Relaxed structures from a DFT study of P substituting for Ru at the metastable form of the coincidence interface of RuAl(110) with O-terminated α-quartz SiO2(0001)

They can include metastable forms and reference structures, such as a clean host or a free molecule. Learned potentials proposed many of the starting structures, and made any amorphous part.

A slab (Al66O72PRu65Si30, net moment 3.4 μB), relaxed in r2SCAN with the first 38 atoms held:
234
Lattice="0 8.4365 0 -14.9137 0 0 0 0 36.83" pbc="T T F"
Si -7.109 1.477 15.143
Si -12.149 1.539 15.18
Si -4.589 5.694 15.153
Si -9.642 5.775 15.157
Si -14.53 5.957 15.245
Si -2.191 1.655 15.305
O -5.841 2.028 15.995
O -3.254 6.054 16.011
O -13.243 0.809 16.136
O -10.845 1.827 16.102
O -10.687 4.999 16.139
O -5.65 5.104 16.231
O -13.221 6.101 16.18
O -8.434 6.204 16.172
O -8.008 0.705 16.287
O -0.905 1.721 16.315
O -3.345 1.263 16.419
O -0.666 5.483 16.441
Al -2.251 5.518 17.443
Al -5.066 1.272 17.483
Al -14.29 1.354 17.501
Ru -9.938 3.483 17.603
Ru -6.444 3.463 17.618
Al -10.987 1.09 17.748
Al -8.128 5.328 17.744
Al -11.145 5.762 17.732
Ru -9.379 7.643 17.661
Ru -12.75 7.711 17.687
Ru -3.587 7.673 17.713
Al -8.199 1.656 17.82
Ru -0.695 3.489 17.815
Al -14.022 5.457 17.786
Ru -6.732 7.784 17.778
Al -2.129 1.328 17.915
Ru -3.637 3.45 17.902
Al -5.231 5.747 17.865
Ru -0.716 7.587 17.907
Ru -12.616 3.34 17.99
P -12.074 5.59 5.945
O -8.426 3.373 6.416
O -3.769 2.977 6.512
O -14.854 7.866 6.537
O -6.45 7.057 6.593
O -12.646 4.455 6.769
O -11.587 6.781 6.813
O -1.148 6.888 6.819
O -9.377 2.292 7.151
O -14.314 2.284 7.365
O -4.778 2.276 7.556
O -7.34 6.313 7.711
Si -8.631 3.444 8.019
Si -13.557 3.508 7.956
Si -0.686 7.94 7.991
Si -3.75 3.429 8.066
Si -6.389 7.571 8.128
O -1.75 0.621 8.425
Si -11.654 7.307 8.428
O -11.956 0.447 8.464
O -4.273 4.874 8.495
O -7.002 0.526 8.588
O -14.441 4.662 8.627
O -9.536 4.581 8.669
O -12.337 3.042 8.968
O -7.48 3.044 9.078
O -2.585 3.026 9.087
O -12.697 6.374 9.118
O -10.174 7.073 9.069
O -5.139 7.26 9.089
O -14.885 7.383 9.295
Si -11.984 1.607 9.596
Si -1.957 1.645 9.648
Si -6.97 1.657 9.739
Si -14.271 5.86 9.735
Si -4.579 5.875 9.722
Si -9.648 5.73 9.795
O -10.498 1.696 10.26
O -5.504 1.851 10.39
O -0.595 1.964 10.434
O -0.822 5.494 10.539
O -8.208 5.996 10.482
O -3.316 6.212 10.628
O -3.016 1.02 10.72
O -5.706 5.21 10.672
O -13.009 1.199 10.798
O -7.985 1.209 10.915
O -10.669 5.24 10.941
O -13.464 5.395 11.121
Si -4.413 1.3 11.46
Si -9.491 1.376 11.468
Si -14.411 1.531 11.52
Si -7.056 5.486 11.491
Si -2.038 5.701 11.484
Si -12.025 5.485 11.777
O -7.425 4.096 12.233
O -2.425 4.295 12.231
O -4.932 8.374 12.159
O -9.845 0.013 12.263
O -0.029 0.261 12.376
O -9.549 2.594 12.537
O -11.943 6.912 12.543
O -4.213 2.394 12.644
O -14.228 2.739 12.579
O -6.855 6.639 12.61
O -1.849 6.795 12.691
O -12.06 4.32 12.91
Si -8.513 3.557 13.295
Si -3.373 3.596 13.305
Si -5.902 7.744 13.279
Si -10.943 7.893 13.299
Si -1.004 7.947 13.403
Si -13.404 3.711 13.541
O -6.791 0.485 13.932
O -11.811 0.698 13.869
O -4.405 4.655 13.947
O -9.233 4.848 13.927
O -14.42 4.845 14.106
O -2.021 0.534 14.169
O -7.851 2.763 14.533
O -5.081 7.09 14.506
O -2.503 3.052 14.588
O -10.245 7.15 14.559
O -0.108 7.341 14.622
O -12.889 2.923 14.853
Ru -6.614 1.346 19.708
Ru -12.628 1.455 19.656
Ru -3.616 5.54 19.723
Ru -9.619 5.591 19.742
Ru -0.625 1.333 19.806
Ru -9.634 1.359 19.781
Ru -3.714 1.394 19.79
Al -8.134 3.476 19.764
Ru -12.594 5.535 19.768
Ru -6.674 5.6 19.784
Ru -0.726 5.642 19.751
Al -11.117 7.682 19.75
Al -5.126 7.685 19.805
Al -14.214 3.522 19.936
Al -10.998 3.5 19.914
Al -5.222 3.501 19.856
Al -2.123 3.45 19.9
Al -14.033 7.691 19.857
Al -8.156 7.697 19.858
Al -2.237 7.737 19.885
Al -8.112 1.347 21.877
Al -14.079 1.365 21.925
Al -11.136 1.379 21.886
Al -5.174 1.373 21.913
Al -2.176 1.357 21.902
Ru -12.607 3.483 21.934
Ru -9.586 3.466 21.942
Ru -6.669 3.483 21.917
Ru -3.669 3.471 21.934
Al -14.117 5.589 21.905
Al -11.095 5.575 21.902
Al -8.157 5.605 21.904
Al -5.139 5.576 21.883
Al -2.176 5.589 21.931
Ru -12.588 7.688 21.895
Ru -9.65 7.701 21.902
Ru -6.632 7.687 21.912
Ru -3.677 7.691 21.928
Ru -0.671 7.693 21.928
Ru -0.694 3.472 21.983
Ru -12.602 1.367 24.017
Ru -9.63 1.373 24.008
Ru -6.644 1.371 24.016
Ru -3.657 1.363 24.024
Ru -0.69 1.367 24.027
Al -11.115 3.477 24.032
Al -5.154 3.472 24.035
Ru -12.611 5.579 24.014
Ru -9.621 5.576 24.04
Ru -6.651 5.574 24.021
Ru -3.672 5.587 24.024
Ru -0.674 5.578 24.045
Al -14.095 7.692 24.028
Al -11.129 7.688 24.015
Al -8.146 7.694 23.995
Al -5.15 7.694 24.018
Al -2.162 7.685 24.036
Al -14.087 3.471 24.06
Al -8.126 3.473 24.063
Al -2.195 3.478 24.072
Al -14.108 1.361 26.101
Al -11.122 1.374 26.1
Al -8.123 1.357 26.072
Al -5.15 1.374 26.115
Al -11.13 5.582 26.11
Al -5.168 5.573 26.115
Ru -12.616 7.702 26.137
Ru -9.655 7.7 26.108
Ru -6.629 7.685 26.091
Ru -3.66 7.696 26.128
Al -2.18 1.364 26.153
Ru -12.581 3.469 26.153
Ru -9.577 3.48 26.204
Ru -6.681 3.479 26.205
Ru -3.691 3.47 26.164
Ru -0.684 3.472 26.156
Al -14.059 5.579 26.158
Al -8.141 5.592 26.168
Al -2.2 5.576 26.154
Ru -0.673 7.678 26.151
Al -8.14 7.711 28.037
Ru -9.633 1.345 28.212
Ru -6.655 1.37 28.214
Al -14.087 3.454 28.165
Al -2.163 3.475 28.181
Al -14.052 7.656 28.221
Al -11.217 7.697 28.245
Al -5.115 7.683 28.177
Al -2.212 7.678 28.176
Ru -0.653 1.314 28.31
Ru -12.609 1.365 28.272
Al -11.002 3.463 28.254
Al -5.229 3.481 28.29
Ru -12.545 5.528 28.338
Ru -6.612 5.643 28.311
Ru -3.721 5.552 28.294
Ru -0.663 5.595 28.291
Ru -9.72 5.662 28.292
Ru -3.695 1.397 28.355
Ru -8.122 3.527 28.438
Al -2.203 5.561 30.124
Al -5.236 1.004 30.22
Al -2.143 1.366 30.162
Al -8.164 1.584 30.218
Al -14.149 5.144 30.22
Al -8.208 5.345 30.233
Ru -6.923 7.631 30.153
Ru -9.436 7.789 30.177
Ru -11.069 1.221 30.254
Al -14.109 1.729 30.265
Ru -12.423 3.405 30.284

A slab (Al66O72Ru66Si30, net moment 8.9 μB), relaxed in r2SCAN with the first 38 atoms held:
234
Lattice="0 8.4365 0 -14.9137 0 0 0 0 36.83" pbc="T T F"
Si -7.109 1.477 15.143
Si -12.149 1.539 15.18
Si -4.589 5.694 15.153
Si -9.642 5.775 15.157
Si -14.53 5.957 15.245
Si -2.191 1.655 15.305
O -5.841 2.028 15.995
O -3.254 6.054 16.011
O -13.243 0.809 16.136
O -10.845 1.827 16.102
O -10.687 4.999 16.139
O -5.65 5.104 16.231
O -13.221 6.101 16.18
O -8.434 6.204 16.172
O -8.008 0.705 16.287
O -0.905 1.721 16.315
O -3.345 1.263 16.419
O -0.666 5.483 16.441
Al -2.251 5.518 17.443
Al -5.066 1.272 17.483
Al -14.29 1.354 17.501
Ru -9.938 3.483 17.603
Ru -6.444 3.463 17.618
Al -10.987 1.09 17.748
Al -8.128 5.328 17.744
Al -11.145 5.762 17.732
Ru -9.379 7.643 17.661
Ru -12.75 7.711 17.687
Ru -3.587 7.673 17.713
Al -8.199 1.656 17.82
Ru -0.695 3.489 17.815
Al -14.022 5.457 17.786
Ru -6.732 7.784 17.778
Al -2.129 1.328 17.915
Ru -3.637 3.45 17.902
Al -5.231 5.747 17.865
Ru -0.716 7.587 17.907
Ru -12.616 3.34 17.99
O -1.194 7.148 6.208
O -8.056 3.633 6.409
O -0.533 8.268 6.362
O -13.448 3.535 6.478
O -3.683 2.896 6.615
O -11.426 7.284 6.585
O -6.542 6.984 6.67
O -9.008 2.456 6.871
O -4.788 2.211 7.571
O -7.376 6.258 7.84
Si -0.399 0.246 8.027
O -14.524 1.659 7.961
Si -13.793 3.142 8.027
Si -8.485 3.542 7.97
Si -3.838 3.398 8.147
Si -11.695 7.236 8.197
Si -6.437 7.547 8.185
O -12.796 6.101 8.39
O -4.4 4.846 8.5
O -7.052 0.506 8.635
O -1.88 0.622 8.571
O -14.594 4.413 8.627
O -9.539 4.493 8.681
O -12.148 0.259 8.755
O -14.819 7.409 8.842
O -12.505 2.864 8.995
O -10.302 6.978 9.04
O -7.444 3.044 9.101
O -5.159 7.265 9.12
O -2.748 3.031 9.269
Si -14.262 5.895 9.37
Si -12.087 1.506 9.748
Si -4.621 5.864 9.738
Si -7.022 1.644 9.781
Si -2.101 1.642 9.795
Si -9.7 5.683 9.76
O -10.589 1.695 10.336
O -0.755 5.664 10.438
O -5.567 1.827 10.462
O -0.704 1.968 10.535
O -8.263 5.996 10.461
O -3.309 6.144 10.586
O -5.744 5.238 10.721
O -13.309 5.93 10.732
O -3.094 0.959 10.863
O -8.065 1.207 10.936
O -10.69 5.2 10.941
O -13.098 1.254 11.007
Si -1.99 5.679 11.403
Si -9.565 1.337 11.513
Si -7.131 5.479 11.489
Si -4.5 1.29 11.554
Si -14.554 1.485 11.64
Si -12.103 5.511 11.65
O -2.368 4.241 12.147
O -7.517 4.073 12.199
O -5.008 8.349 12.216
O -9.947 8.376 12.236
O -0.148 0.127 12.333
O -12.433 4.16 12.483
O -9.6 2.514 12.632
O -6.945 6.604 12.646
O -4.258 2.423 12.691
O -11.945 6.707 12.742
O -1.901 6.692 12.708
O -14.524 2.591 12.821
Si -8.556 3.531 13.307
Si -3.329 3.613 13.27
Si -5.985 7.704 13.313
Si -10.982 7.826 13.341
Si -1.093 7.871 13.419
Si -13.532 3.64 13.511
O -6.861 0.468 13.935
O -11.855 0.632 13.898
O -4.327 4.705 13.919
O -9.295 4.823 13.925
O -14.431 4.841 14.113
O -2.069 0.495 14.191
O -7.826 2.786 14.54
O -5.151 7.078 14.543
O -2.472 3.045 14.558
O -10.195 7.183 14.603
O -0.148 7.326 14.631
O -12.783 2.959 14.772
Ru -6.612 1.345 19.707
Ru -12.629 1.455 19.656
Ru -3.616 5.54 19.721
Ru -9.618 5.591 19.742
Ru -0.626 1.334 19.806
Ru -9.633 1.359 19.781
Ru -3.715 1.394 19.791
Al -8.133 3.476 19.762
Ru -12.594 5.536 19.767
Ru -6.674 5.6 19.784
Ru -0.727 5.643 19.751
Al -11.117 7.683 19.751
Al -5.125 7.684 19.807
Al -2.123 3.45 19.901
Al -14.216 3.522 19.937
Al -10.998 3.5 19.914
Al -5.221 3.5 19.857
Al -14.033 7.692 19.857
Al -8.156 7.697 19.859
Al -2.238 7.738 19.886
Al -8.11 1.346 21.876
Al -14.082 1.366 21.926
Al -11.138 1.379 21.883
Al -5.173 1.374 21.916
Al -2.176 1.357 21.905
Ru -12.609 3.482 21.933
Ru -9.585 3.465 21.938
Ru -6.668 3.482 21.916
Ru -3.665 3.469 21.936
Al -14.117 5.59 21.902
Al -11.096 5.575 21.897
Al -8.156 5.605 21.903
Al -5.131 5.575 21.877
Al -2.183 5.591 21.926
Ru -12.59 7.689 21.895
Ru -9.649 7.702 21.904
Ru -6.63 7.687 21.916
Ru -3.678 7.693 21.93
Ru -0.671 7.694 21.93
Ru -0.697 3.474 21.985
Ru -12.605 1.365 24.013
Ru -9.63 1.375 24.001
Ru -6.644 1.371 24.02
Ru -3.656 1.363 24.031
Ru -0.691 1.37 24.033
Al -11.119 3.477 24.032
Al -5.147 3.468 24.034
Ru -12.612 5.582 24.001
Ru -9.623 5.574 24.025
Ru -6.632 5.572 24.007
Ru -3.67 5.587 24.033
Ru -0.687 5.58 24.034
Al -14.097 7.694 24.033
Al -11.13 7.69 24.018
Al -8.145 7.691 24.002
Al -5.148 7.696 24.029
Al -2.166 7.689 24.039
Al -14.089 3.473 24.065
Al -8.125 3.475 24.062
Al -2.195 3.476 24.083
Al -14.108 1.366 26.113
Al -11.126 1.376 26.092
Al -8.13 1.353 26.074
Al -5.147 1.366 26.126
Al -14.098 5.585 26.104
Al -11.137 5.577 26.088
Al -8.093 5.592 26.1
Al -5.169 5.576 26.131
Ru -12.617 7.698 26.148
Ru -9.662 7.688 26.119
Ru -6.629 7.69 26.104
Ru -3.657 7.696 26.138
Al -2.181 1.371 26.17
Ru -12.584 3.475 26.164
Ru -9.574 3.483 26.206
Ru -6.664 3.465 26.197
Ru -3.693 3.47 26.176
Ru -0.684 3.474 26.169
Al -2.194 5.576 26.168
Ru -0.683 7.692 26.153
Al -8.17 7.725 28.054
Ru -9.658 1.347 28.21
Ru -6.662 1.353 28.234
Al -14.087 3.475 28.2
Al -2.162 3.482 28.196
Ru -9.66 5.625 28.205
Al -14.076 7.697 28.214
Al -5.119 7.657 28.182
Al -2.204 7.684 28.188
Ru -0.652 1.34 28.344
Ru -12.596 1.391 28.283
Al -11.007 3.481 28.273
Al -5.232 3.489 28.302
Ru -12.585 5.566 28.271
Ru -6.666 5.637 28.336
Ru -3.712 5.551 28.307
Ru -0.635 5.608 28.314
Al -11.223 7.704 28.276
Ru -3.713 1.39 28.375
Ru -8.086 3.491 28.417
Al -2.187 5.574 30.136
Al -5.262 0.928 30.237
Al -2.162 1.367 30.177
Al -8.202 1.528 30.226
Ru -6.979 7.557 30.155
Ru -9.541 7.695 30.244
Ru -11.052 1.294 30.28
Al -14.052 1.718 30.292
Ru -12.375 3.492 30.33
Al -14.055 5.256 30.268
Al -8.332 5.258 30.289
Ru -11.046 5.694 30.274
